Relaxed structures: P-62m TaN(10-11) on P6/mmm TaB2(10-11)

3 cells of TaN(10-11) on 6 of TaB2(10-11), with [01-1-1] along [2-1-1-3]; the film is strained by −1.4% and −4.4% in the plane and +2.1% along its normal. The learned potential PET-MAD placed the film on the substrate, for up to three pairs of terminations. DFT then relaxed up to 6 Å on each side of the interface, with the rest of the substrate held and the rest of the film rigid, and the same atoms of each slab alone.

The interface (72 B, 45 N and 81 Ta atoms), relaxed in r2SCAN+rVV10:
198
Lattice="-3.082 -8.5047 0 9.2459 0 0 0 0 38.4" pbc="T T F"
B 0.002 -6.666 7.047
B 3.084 -6.666 7.047
B 6.166 -6.666 7.047
B 1.543 -2.414 7.047
B 4.625 -2.414 7.047
B 7.707 -2.414 7.047
B -1.54 -6.013 7.322
B 1.542 -6.013 7.322
B 4.624 -6.013 7.322
B 0.001 -1.761 7.322
B 3.083 -1.761 7.322
B 6.165 -1.761 7.322
Ta -1.54 -8.447 7.453
Ta 1.542 -8.447 7.453
Ta 4.624 -8.447 7.453
Ta 0.001 -4.194 7.453
Ta 3.083 -4.194 7.453
Ta 6.165 -4.194 7.453
B -1.54 -4.918 9.088
B 1.542 -4.918 9.088
B 4.624 -4.918 9.088
B 0.001 -0.666 9.088
B 3.083 -0.666 9.088
B 6.165 -0.666 9.088
Ta 0.001 -6.734 9.444
Ta 3.083 -6.734 9.444
Ta 6.165 -6.734 9.444
Ta 1.542 -2.481 9.444
Ta 4.624 -2.481 9.444
Ta 7.706 -2.481 9.444
B 0 -4.327 9.767
B 3.082 -4.327 9.767
B 6.164 -4.327 9.767
B 1.541 -0.075 9.767
B 4.623 -0.075 9.767
B 7.705 -0.075 9.767
B -1.541 -7.432 11.159
B 1.541 -7.432 11.159
B 4.623 -7.432 11.159
B 0 -3.18 11.159
B 3.082 -3.18 11.159
B 6.164 -3.18 11.159
Ta -1.541 -5.023 11.501
Ta 1.541 -5.023 11.501
Ta 4.623 -5.023 11.501
Ta 0 -0.771 11.501
Ta 3.082 -0.771 11.501
Ta 6.164 -0.771 11.501
B 0 -6.873 11.85
B 3.082 -6.873 11.85
B 6.164 -6.873 11.85
B 1.541 -2.62 11.85
B 4.623 -2.62 11.85
B 7.705 -2.62 11.85
B 0 -5.756 13.235
B 3.082 -5.756 13.235
B 6.164 -5.756 13.235
B 1.541 -1.504 13.235
B 4.623 -1.504 13.235
B 7.705 -1.504 13.235
Ta -1.548 -7.6 13.57
Ta 1.534 -7.588 13.57
Ta 4.617 -7.601 13.562
Ta 3.073 -3.352 13.569
Ta 6.164 -3.352 13.569
Ta -0.013 -3.349 13.581
B -1.538 -5.183 13.927
B 1.538 -5.19 13.937
B 4.624 -5.188 13.931
B 0.005 -0.934 13.915
B 3.073 -0.937 13.935
B 6.163 -0.933 13.922
B -0.023 -8.315 15.312
B 3.073 -8.318 15.308
B 6.151 -8.309 15.305
B 1.529 -4.058 15.327
B 4.615 -4.054 15.339
B 7.702 -4.068 15.342
Ta -0.011 -5.906 15.643
Ta 6.15 -5.924 15.649
Ta 7.699 -1.653 15.623
Ta 4.608 -1.642 15.62
Ta 3.074 -5.915 15.653
Ta 1.498 -1.674 15.698
B 1.532 -7.756 16.008
B -1.555 -7.732 16.035
B 4.609 -7.749 15.987
B 3.081 -3.485 16.011
B 6.151 -3.485 16.009
B -0.003 -3.49 16.052
B 1.534 -6.672 17.396
B 3.04 -2.351 17.402
B 6.168 -2.32 17.392
B 4.613 -6.604 17.48
Ta -0.023 -8.483 17.632
B -1.501 -6.622 17.648
B -0.018 -2.385 17.625
Ta 3.086 -8.455 17.692
Ta 6.135 -8.441 17.712
Ta 1.563 -4.24 17.698
Ta 7.65 -4.175 17.685
Ta 4.644 -4.146 17.726
B 6.166 -5.992 17.911
B 3.066 -6.062 18.04
B 7.658 -1.762 18.009
B 0.063 -6.083 18.184
B 4.609 -1.821 18.153
B 1.552 -1.852 18.306
N 0.647 -5.363 19.43
N 4.719 -2.606 19.514
N 5.898 -8.211 19.731
Ta 5.694 -6.237 20.107
Ta 0.449 -3.328 20.102
Ta 4.595 -0.583 20.16
Ta 2.435 -6.033 20.352
Ta 6.513 -3.166 20.419
Ta 1.477 -0.405 20.405
N 0.003 -7.725 20.587
N 4.073 -4.959 20.593
N 8.141 -2.078 20.645
Ta -0.778 -5.849 20.929
Ta 3.285 -3.072 20.942
Ta 7.422 -0.201 20.932
N 2.494 -7.722 21.5
N 6.594 -4.896 21.487
N 1.455 -2.091 21.524
N -0.155 -4.164 22.02
N 5.016 -7.023 22.05
N 3.951 -1.353 22.052
Ta 0.648 -7.833 22.6
Ta 4.756 -5.014 22.59
Ta -0.388 -2.166 22.611
Ta -2.591 -7.633 23.017
N -0.946 -6.503 23.013
Ta 1.493 -4.804 22.981
N 3.151 -3.697 23.022
Ta 5.605 -1.967 22.999
N 7.258 -0.849 23.017
Ta 3.432 -7.437 23.412
Ta 7.534 -4.592 23.412
Ta 2.398 -1.77 23.423
N 1.587 -6.53 23.993
N 5.694 -3.702 23.994
N 0.559 -0.867 24.006
N 4.098 -5.768 24.519
N -1.042 -2.931 24.521
N 3.068 -0.095 24.52
Ta -0.246 -6.589 25.08
Ta 3.863 -3.758 25.079
Ta 7.971 -0.92 25.082
N 3.298 -8.116 25.498
Ta 5.747 -6.386 25.487
N -1.839 -5.281 25.498
Ta 0.611 -3.551 25.487
N 2.27 -2.446 25.498
Ta 4.72 -0.717 25.487
Ta 2.528 -6.189 25.908
Ta 6.637 -3.354 25.908
Ta 1.5 -0.519 25.908
N 5.834 -8.116 26.484
N 0.698 -5.281 26.484
N 4.807 -2.446 26.484
N -0.897 -7.353 27.002
N 3.212 -4.518 27.002
N 7.322 -1.683 27.002
Ta 3.997 -8.182 27.577
Ta -1.139 -5.347 27.577
Ta 2.97 -2.512 27.577
Ta 0.738 -7.961 28.002
N 2.403 -6.871 27.994
Ta 4.847 -5.127 28.002
N 6.512 -4.036 27.994
Ta -0.29 -2.292 28.002
N 1.375 -1.201 27.994
Ta -2.463 -7.789 28.396
Ta 1.647 -4.955 28.396
Ta 5.756 -2.12 28.396
N 4.955 -6.886 28.968
N -0.181 -4.051 28.968
N 3.928 -1.216 28.968
N -1.763 -6.123 29.477
N 2.346 -3.289 29.477
N 6.456 -0.454 29.477
Ta 3.048 -6.896 30.076
Ta 7.157 -4.061 30.076
Ta 2.021 -1.226 30.076
Ta -0.106 -6.816 30.476
Ta 4.003 -3.982 30.476
Ta 8.113 -1.147 30.476
N -2.645 -8.437 30.579
N 1.464 -5.602 30.579
N 5.574 -2.767 30.579
Ta 5.836 -6.51 30.773
Ta 0.699 -3.675 30.773
Ta 4.809 -0.84 30.773
N 4.149 -5.701 31.405
N -0.987 -2.866 31.405
N 3.122 -0.032 31.405

The strained slab of P-62m TaN(10-11) alone (45 N and 45 Ta atoms), relaxed in r2SCAN+rVV10:
90
Lattice="-3.082 -8.5047 0 9.2459 0 0 0 0 25.6" pbc="T T F"
N 5.881 -8.231 6.918
N 0.744 -5.396 6.918
N 4.854 -2.561 6.918
Ta 5.677 -6.382 7.509
Ta 0.54 -3.547 7.509
Ta 4.649 -0.712 7.509
N -0.047 -7.873 7.8
Ta 2.357 -6.085 7.834
N 4.062 -5.039 7.8
Ta 6.467 -3.25 7.834
N 8.172 -2.204 7.8
Ta 1.33 -0.415 7.834
Ta -0.792 -5.967 8.201
Ta 3.318 -3.132 8.201
Ta 7.427 -0.298 8.201
N 2.475 -7.832 8.866
N 6.584 -4.997 8.866
N 1.447 -2.162 8.866
N 5.006 -7.088 9.335
N -0.131 -4.253 9.335
N 3.979 -1.418 9.335
Ta 0.642 -7.908 9.898
Ta 4.752 -5.073 9.898
Ta -0.385 -2.238 9.898
Ta -2.587 -7.708 10.308
N -0.942 -6.583 10.322
Ta 1.522 -4.873 10.308
N 3.167 -3.748 10.322
Ta 5.632 -2.038 10.308
N 7.277 -0.913 10.322
Ta 3.437 -7.514 10.729
Ta 7.546 -4.679 10.729
Ta 2.41 -1.844 10.729
N 1.596 -6.615 11.308
N 5.705 -3.78 11.308
N 0.568 -0.945 11.308
N 4.107 -5.838 11.823
N -1.029 -3.003 11.823
N 3.08 -0.169 11.823
Ta -0.235 -6.664 12.387
Ta 3.874 -3.829 12.387
Ta 7.983 -0.995 12.387
N 3.307 -8.188 12.808
Ta 5.757 -6.459 12.796
N -1.829 -5.353 12.808
Ta 0.621 -3.624 12.796
N 2.28 -2.518 12.808
Ta 4.73 -0.789 12.796
Ta 2.538 -6.262 13.217
Ta 6.647 -3.427 13.217
Ta 1.51 -0.592 13.217
N 5.844 -8.188 13.793
N 0.708 -5.354 13.793
N 4.817 -2.519 13.793
N -0.887 -7.425 14.312
N 3.222 -4.59 14.312
N 7.332 -1.755 14.312
Ta 4.007 -8.254 14.887
Ta -1.129 -5.419 14.887
Ta 2.98 -2.584 14.887
Ta 0.748 -8.034 15.311
N 2.412 -6.943 15.304
Ta 4.857 -5.199 15.311
N 6.522 -4.109 15.304
Ta -0.28 -2.364 15.311
N 1.385 -1.274 15.304
Ta -2.453 -7.862 15.706
Ta 1.657 -5.027 15.706
Ta 5.766 -2.192 15.706
N 4.965 -6.958 16.278
N -0.172 -4.123 16.278
N 3.938 -1.288 16.278
N -1.753 -6.196 16.787
N 2.356 -3.361 16.787
N 6.465 -0.526 16.787
Ta 3.058 -6.969 17.385
Ta 7.167 -4.134 17.385
Ta 2.031 -1.299 17.385
Ta -0.096 -6.889 17.785
Ta 4.013 -4.054 17.785
Ta 8.122 -1.219 17.785
N 1.474 -5.674 17.889
N 5.583 -2.839 17.889
N 0.447 -0.004 17.889
Ta 5.846 -6.582 18.082
Ta 0.709 -3.748 18.082
Ta 4.818 -0.913 18.082
N 4.159 -5.774 18.715
N -0.977 -2.939 18.715
N 3.132 -0.104 18.715
